Relaxed surfaces of Ca3Ni2Sn3 (Cmcm)

Miller indices refer to the conventional cell with roughly a = 4.5 Å, b = 11.0 Å, c = 15.2 Å. A slab's termination, or an adsorbate's site, needn't be the most stable one. Unless it was free, the lattice is the bulk crystal's, which may come from another functional.

A (010) slab (12 Ca, 8 Ni and 12 Sn atoms), relaxed in r2SCAN:
32
Lattice="4.4838 0 0 0 15.0732 0 0 0 24.3608" pbc="T T F"
Ca 0 1.624 7.643
Ca 0 5.913 7.643
Ca 2.242 11.305 8.171
Sn 2.242 8.144 8.312
Sn 2.242 14.466 8.312
Sn 2.242 3.768 8.409
Ni 0 9.063 9.095
Ni 0 13.546 9.095
Ni 2.242 1.555 9.835
Ni 2.242 5.982 9.835
Sn 0 11.305 10.377
Ca 0 3.768 10.645
Sn 0 0.57 10.684
Sn 0 6.966 10.684
Ca 2.242 9.237 11.409
Ca 2.242 13.373 11.409
Ca 2.242 1.7 12.952
Ca 2.242 5.837 12.952
Sn 0 8.107 13.677
Ca 0 11.305 13.716
Sn 0 14.503 13.677
Sn 0 3.768 13.984
Ni 2.242 9.092 14.525
Ni 2.242 13.518 14.525
Ni 0 1.527 15.266
Ni 0 6.01 15.266
Sn 2.242 0.607 16.049
Sn 2.242 6.93 16.049
Sn 2.242 11.305 15.952
Ca 2.242 3.768 16.19
Ca 0 9.16 16.718
Ca 0 13.449 16.718

A (010) slab with C added as an adsorbate (1 C, 24 Ca, 16 Ni and 24 Sn atoms), relaxed in r2SCAN with the first 32 atoms held:
65
Lattice="8.9676 0 0 0 15.0732 0 0 0 24.3608" pbc="T T F"
Ca 0 1.624 6.393
Ca 4.484 1.624 6.393
Ca 0 5.913 6.393
Ca 4.484 5.913 6.393
Ca 2.242 11.305 6.921
Ca 6.726 11.305 6.921
Sn 2.242 8.144 7.062
Sn 6.726 8.144 7.062
Sn 2.242 14.466 7.062
Sn 6.726 14.466 7.062
Sn 2.242 3.768 7.159
Sn 6.726 3.768 7.159
Ni 0 9.063 7.845
Ni 4.484 9.063 7.845
Ni 0 13.546 7.845
Ni 4.484 13.546 7.845
Ni 2.242 1.555 8.585
Ni 6.726 1.555 8.585
Ni 2.242 5.982 8.585
Ni 6.726 5.982 8.585
Sn 0 11.305 9.127
Sn 4.484 11.305 9.127
Sn 0 0.57 9.434
Sn 4.484 0.57 9.434
Ca 0 3.768 9.395
Ca 4.484 3.768 9.395
Sn 0 6.966 9.434
Sn 4.484 6.966 9.434
Ca 2.242 9.237 10.159
Ca 6.726 9.237 10.159
Ca 2.242 13.373 10.159
Ca 6.726 13.373 10.159
Ca 2.196 1.669 11.69
Ca 6.772 1.669 11.69
Ca 2.196 5.868 11.69
Ca 6.772 5.868 11.69
Sn 4.484 3.768 12.393
Sn 0 8.13 12.448
Sn 0 14.479 12.448
Ca 0 11.305 12.483
Ca 4.484 11.305 12.51
Sn 4.484 7.986 12.584
Sn 4.484 14.623 12.584
Sn 0 3.768 12.715
Ni 2.25 9.087 13.327
Ni 6.718 9.087 13.327
Ni 2.25 13.522 13.327
Ni 6.718 13.522 13.327
Ni 0 1.522 14.01
Ni 0 6.015 14.01
Ni 4.484 1.977 14.255
Ni 4.484 5.559 14.255
C 4.484 3.768 14.61
Sn 2.233 11.305 14.731
Sn 6.734 11.305 14.731
Sn 2.269 0.608 14.813
Sn 6.699 0.608 14.813
Sn 2.269 6.928 14.813
Sn 6.699 6.928 14.813
Ca 2.056 3.768 15.074
Ca 6.912 3.768 15.074
Ca 0 9.137 15.488
Ca 4.484 9.184 15.534
Ca 4.484 13.425 15.534
Ca 0 13.473 15.488

A (010) slab (24 Ca, 16 Ni and 24 Sn atoms), relaxed in r2SCAN with the first 32 atoms held:
64
Lattice="8.9676 0 0 0 15.0732 0 0 0 24.3608" pbc="T T F"
Ca 0 1.624 6.393
Ca 4.484 1.624 6.393
Ca 0 5.913 6.393
Ca 4.484 5.913 6.393
Ca 2.242 11.305 6.921
Ca 6.726 11.305 6.921
Sn 2.242 8.144 7.062
Sn 6.726 8.144 7.062
Sn 2.242 14.466 7.062
Sn 6.726 14.466 7.062
Sn 2.242 3.768 7.159
Sn 6.726 3.768 7.159
Ni 0 9.063 7.845
Ni 4.484 9.063 7.845
Ni 0 13.546 7.845
Ni 4.484 13.546 7.845
Ni 2.242 1.555 8.585
Ni 6.726 1.555 8.585
Ni 2.242 5.982 8.585
Ni 6.726 5.982 8.585
Sn 0 11.305 9.127
Sn 4.484 11.305 9.127
Sn 0 0.57 9.434
Sn 4.484 0.57 9.434
Ca 0 3.768 9.395
Ca 4.484 3.768 9.395
Sn 0 6.966 9.434
Sn 4.484 6.966 9.434
Ca 2.242 9.237 10.159
Ca 6.726 9.237 10.159
Ca 2.242 13.373 10.159
Ca 6.726 13.373 10.159
Ca 2.239 1.696 11.703
Ca 6.729 1.696 11.703
Ca 2.239 5.84 11.703
Ca 6.729 5.84 11.703
Sn 0 8.103 12.435
Sn 4.484 8.099 12.44
Sn 0 14.507 12.435
Sn 4.484 14.51 12.44
Ca 0 11.305 12.474
Ca 4.484 11.305 12.468
Sn 0 3.768 12.747
Sn 4.484 3.768 12.741
Ni 2.243 9.093 13.29
Ni 6.725 9.093 13.29
Ni 2.243 13.517 13.29
Ni 6.725 13.517 13.29
Ni 0 1.522 14.017
Ni 4.484 1.521 14.02
Ni 0 6.015 14.017
Ni 4.484 6.016 14.02
Sn 2.244 11.305 14.714
Sn 6.724 11.305 14.714
Sn 2.241 0.602 14.81
Sn 6.727 0.602 14.81
Sn 2.241 6.935 14.81
Sn 6.727 6.935 14.81
Ca 2.252 3.768 14.948
Ca 6.715 3.768 14.948
Ca 0 9.163 15.48
Ca 4.484 9.158 15.479
Ca 0 13.447 15.48
Ca 4.484 13.452 15.479

A (010) slab with O added as an adsorbate (24 Ca, 16 Ni, 1 O and 24 Sn atoms), relaxed in r2SCAN with the first 32 atoms held:
65
Lattice="8.9676 0 0 0 15.0732 0 0 0 24.3608" pbc="T T F"
Ca 0 1.624 6.393
Ca 4.484 1.624 6.393
Ca 0 5.913 6.393
Ca 4.484 5.913 6.393
Ca 2.242 11.305 6.921
Ca 6.726 11.305 6.921
Sn 2.242 8.144 7.062
Sn 6.726 8.144 7.062
Sn 2.242 14.466 7.062
Sn 6.726 14.466 7.062
Sn 2.242 3.768 7.159
Sn 6.726 3.768 7.159
Ni 0 9.063 7.845
Ni 4.484 9.063 7.845
Ni 0 13.546 7.845
Ni 4.484 13.546 7.845
Ni 2.242 1.555 8.585
Ni 6.726 1.555 8.585
Ni 2.242 5.982 8.585
Ni 6.726 5.982 8.585
Sn 0 11.305 9.127
Sn 4.484 11.305 9.127
Sn 0 0.57 9.434
Sn 4.484 0.57 9.434
Ca 0 3.768 9.395
Ca 4.484 3.768 9.395
Sn 0 6.966 9.434
Sn 4.484 6.966 9.434
Ca 2.242 9.237 10.159
Ca 6.726 9.237 10.159
Ca 2.242 13.373 10.159
Ca 6.726 13.373 10.159
Ca 2.245 1.689 11.717
Ca 6.73 1.703 11.704
Ca 2.245 5.847 11.717
Ca 6.73 5.834 11.704
Sn 4.487 8.105 12.435
Ca 4.46 11.305 12.367
Ca 8.917 11.305 12.432
Sn 4.487 14.505 12.435
Sn 8.958 8.109 12.483
Sn 8.958 14.501 12.483
Sn 0.015 3.768 12.728
Sn 4.485 3.768 12.757
Ni 2.225 9.075 13.286
Ni 6.724 9.121 13.289
Ni 2.225 13.535 13.286
Ni 6.724 13.488 13.289
Ni 0.008 1.545 14.015
Ni 4.491 1.5 14.019
Ni 0.008 5.991 14.015
Ni 4.491 6.037 14.019
Sn 2.387 11.305 14.557
Sn 6.579 11.305 14.637
Sn 2.22 0.592 14.836
Sn 6.771 0.589 14.798
Sn 2.22 6.945 14.836
Sn 6.771 6.947 14.798
Ca 2.243 3.768 14.948
Ca 6.743 3.768 14.936
Ca 4.522 9.071 15.476
Ca 4.522 13.539 15.476
Ca 0.04 9.339 15.577
Ca 0.04 13.271 15.577
O 0.844 11.305 15.983

A (010) slab with O added as an adsorbate (24 Ca, 16 Ni, 1 O and 24 Sn atoms), relaxed in r2SCAN with the first 32 atoms held:
65
Lattice="8.9676 0 0 0 15.0732 0 0 0 24.3608" pbc="T T F"
Ca 0 1.624 6.393
Ca 4.484 1.624 6.393
Ca 0 5.913 6.393
Ca 4.484 5.913 6.393
Ca 2.242 11.305 6.921
Ca 6.726 11.305 6.921
Sn 2.242 8.144 7.062
Sn 6.726 8.144 7.062
Sn 2.242 14.466 7.062
Sn 6.726 14.466 7.062
Sn 2.242 3.768 7.159
Sn 6.726 3.768 7.159
Ni 0 9.063 7.845
Ni 4.484 9.063 7.845
Ni 0 13.546 7.845
Ni 4.484 13.546 7.845
Ni 2.242 1.555 8.585
Ni 6.726 1.555 8.585
Ni 2.242 5.982 8.585
Ni 6.726 5.982 8.585
Sn 0 11.305 9.127
Sn 4.484 11.305 9.127
Sn 0 0.57 9.434
Sn 4.484 0.57 9.434
Ca 0 3.768 9.395
Ca 4.484 3.768 9.395
Sn 0 6.966 9.434
Sn 4.484 6.966 9.434
Ca 2.242 9.237 10.159
Ca 6.726 9.237 10.159
Ca 2.242 13.373 10.159
Ca 6.726 13.373 10.159
Ca 2.238 1.694 11.701
Ca 6.729 1.71 11.689
Ca 2.238 5.843 11.701
Ca 6.729 5.826 11.689
Ca 4.471 11.305 12.319
Sn 4.501 8.096 12.426
Sn 8.954 8.109 12.439
Sn 4.501 14.513 12.426
Sn 8.954 14.5 12.439
Sn 0.001 3.768 12.73
Sn 4.472 3.768 12.726
Ca 8.951 11.305 12.663
Ni 2.26 9.042 13.27
Ni 6.709 9.124 13.309
Ni 6.709 13.485 13.309
Ni 2.26 13.568 13.27
Ni 4.463 1.512 13.998
Ni 8.946 1.539 13.999
Ni 4.463 6.025 13.998
Ni 8.946 5.998 13.999
Sn 2.436 11.305 14.592
Sn 6.472 11.305 14.678
Sn 2.201 0.613 14.813
Sn 6.727 0.608 14.782
Sn 2.201 6.923 14.813
Sn 6.727 6.928 14.782
Ca 2.244 3.768 14.933
Ca 6.706 3.768 14.923
O 0.336 11.305 15.08
Ca 4.471 9.04 15.505
Ca 8.939 9.208 15.467
Ca 8.939 13.401 15.467
Ca 4.471 13.57 15.505

A (010) slab with O added as an adsorbate (24 Ca, 16 Ni, 1 O and 24 Sn atoms), relaxed in r2SCAN with the first 32 atoms held:
65
Lattice="8.9676 0 0 0 15.0732 0 0 0 24.3608" pbc="T T F"
Ca 0 1.624 6.393
Ca 4.484 1.624 6.393
Ca 0 5.913 6.393
Ca 4.484 5.913 6.393
Ca 2.242 11.305 6.921
Ca 6.726 11.305 6.921
Sn 2.242 8.144 7.062
Sn 6.726 8.144 7.062
Sn 2.242 14.466 7.062
Sn 6.726 14.466 7.062
Sn 2.242 3.768 7.159
Sn 6.726 3.768 7.159
Ni 0 9.063 7.845
Ni 4.484 9.063 7.845
Ni 0 13.546 7.845
Ni 4.484 13.546 7.845
Ni 2.242 1.555 8.585
Ni 6.726 1.555 8.585
Ni 2.242 5.982 8.585
Ni 6.726 5.982 8.585
Sn 0 11.305 9.127
Sn 4.484 11.305 9.127
Sn 0 0.57 9.434
Sn 4.484 0.57 9.434
Ca 0 3.768 9.395
Ca 4.484 3.768 9.395
Sn 0 6.966 9.434
Sn 4.484 6.966 9.434
Ca 2.242 9.237 10.159
Ca 6.726 9.237 10.159
Ca 2.242 13.373 10.159
Ca 6.726 13.373 10.159
Ca 2.24 1.701 11.693
Ca 6.727 1.701 11.693
Ca 2.24 5.835 11.693
Ca 6.728 5.835 11.693
Ca 4.484 11.305 12.34
Sn 0 8.106 12.432
Sn 4.484 8.097 12.425
Sn 0 14.504 12.433
Sn 4.484 14.512 12.425
Ca 0 11.305 12.63
Sn 0 3.769 12.722
Sn 4.484 3.768 12.73
Ni 2.258 9.085 13.294
Ni 6.71 9.085 13.294
Ni 2.258 13.524 13.295
Ni 6.71 13.524 13.295
Ni 0 1.539 13.999
Ni 4.484 1.515 14.001
Ni 0 5.998 13.999
Ni 4.484 6.021 14.002
Sn 2.399 11.304 14.651
Sn 6.569 11.304 14.651
Sn 2.225 0.613 14.795
Sn 6.742 0.613 14.795
Sn 2.226 6.923 14.795
Sn 6.742 6.923 14.795
Ca 2.244 3.768 14.927
Ca 6.724 3.768 14.927
O 0 11.305 15.028
Ca 4.484 9.059 15.495
Ca 0 9.182 15.464
Ca 0 13.427 15.465
Ca 4.484 13.55 15.495

A (041) slab (24 Ca, 16 Ni and 24 Sn atoms), relaxed in r2SCAN with the first 25 atoms held:
64
Lattice="4.4838 0 0 2.2419 30.6446 0 0 0 27.5177" pbc="T T F"
Ni 4.484 10.311 11.46
Sn 2.242 5.023 11.898
Sn 4.484 17.096 11.886
Sn 2.242 0.698 12.387
Sn 4.484 12.771 12.376
Ni 2.242 7.482 12.813
Ca 4.484 28.193 12.924
Ca 2.242 15.013 12.97
Ca 2.242 22.726 13.256
Sn 4.484 8.552 13.446
Ni 2.242 30.565 13.357
Sn 4.484 25.058 13.534
Ni 2.242 3.045 13.624
Ca 2.242 10.884 13.724
Ca 2.242 18.597 14.01
Ca 4.484 5.417 14.056
Ni 2.242 26.128 14.167
Sn 4.484 2.268 14.593
Sn 4.484 20.839 14.605
Sn 4.484 16.514 15.094
Sn 2.242 28.588 15.083
Ni 4.484 23.299 15.521
Ca 4.484 13.365 15.631
Ca 2.242 0.185 15.677
Ca 2.242 7.898 15.964
Ca 2.242 26.993 7.656
Ca 4.484 21.766 7.984
Sn 2.242 24.01 8.263
Ca 4.484 17.578 8.719
Ni 4.484 25.153 8.855
Sn 2.242 19.813 9.14
Sn 4.484 27.671 9.65
Sn 2.242 15.502 9.741
Ca 2.242 12.366 10.199
Ni 2.242 22.218 10.181
Ca 2.242 29.798 10.449
Ca 4.484 6.944 10.664
Ni 4.484 14.744 10.699
Sn 4.484 23.358 10.795
Sn 2.242 9.267 10.864
Ni 2.242 17.885 10.906
Ca 2.242 25.748 11.057
Ca 4.484 20.225 11.35
Ca 4.484 2.855 11.44
Ni 2.242 15.742 16.067
Sn 2.242 24.338 16.123
Sn 4.484 10.259 16.193
Ni 4.484 18.866 16.279
Ca 4.484 26.647 16.33
Ca 2.242 3.799 16.592
Ni 2.242 11.449 16.773
Ca 2.242 21.245 16.787
Sn 2.242 18.114 17.236
Sn 4.484 5.972 17.505
Sn 4.484 1.355 17.712
Sn 2.242 13.838 17.842
Ni 4.484 8.499 18.163
Ca 4.484 16.055 18.274
Ni 2.242 1.942 18.478
Sn 2.242 9.701 18.688
Ni 4.484 3.659 18.814
Ca 4.484 11.911 19.008
Ca 2.242 6.858 19.616
Sn 2.242 3.843 19.97
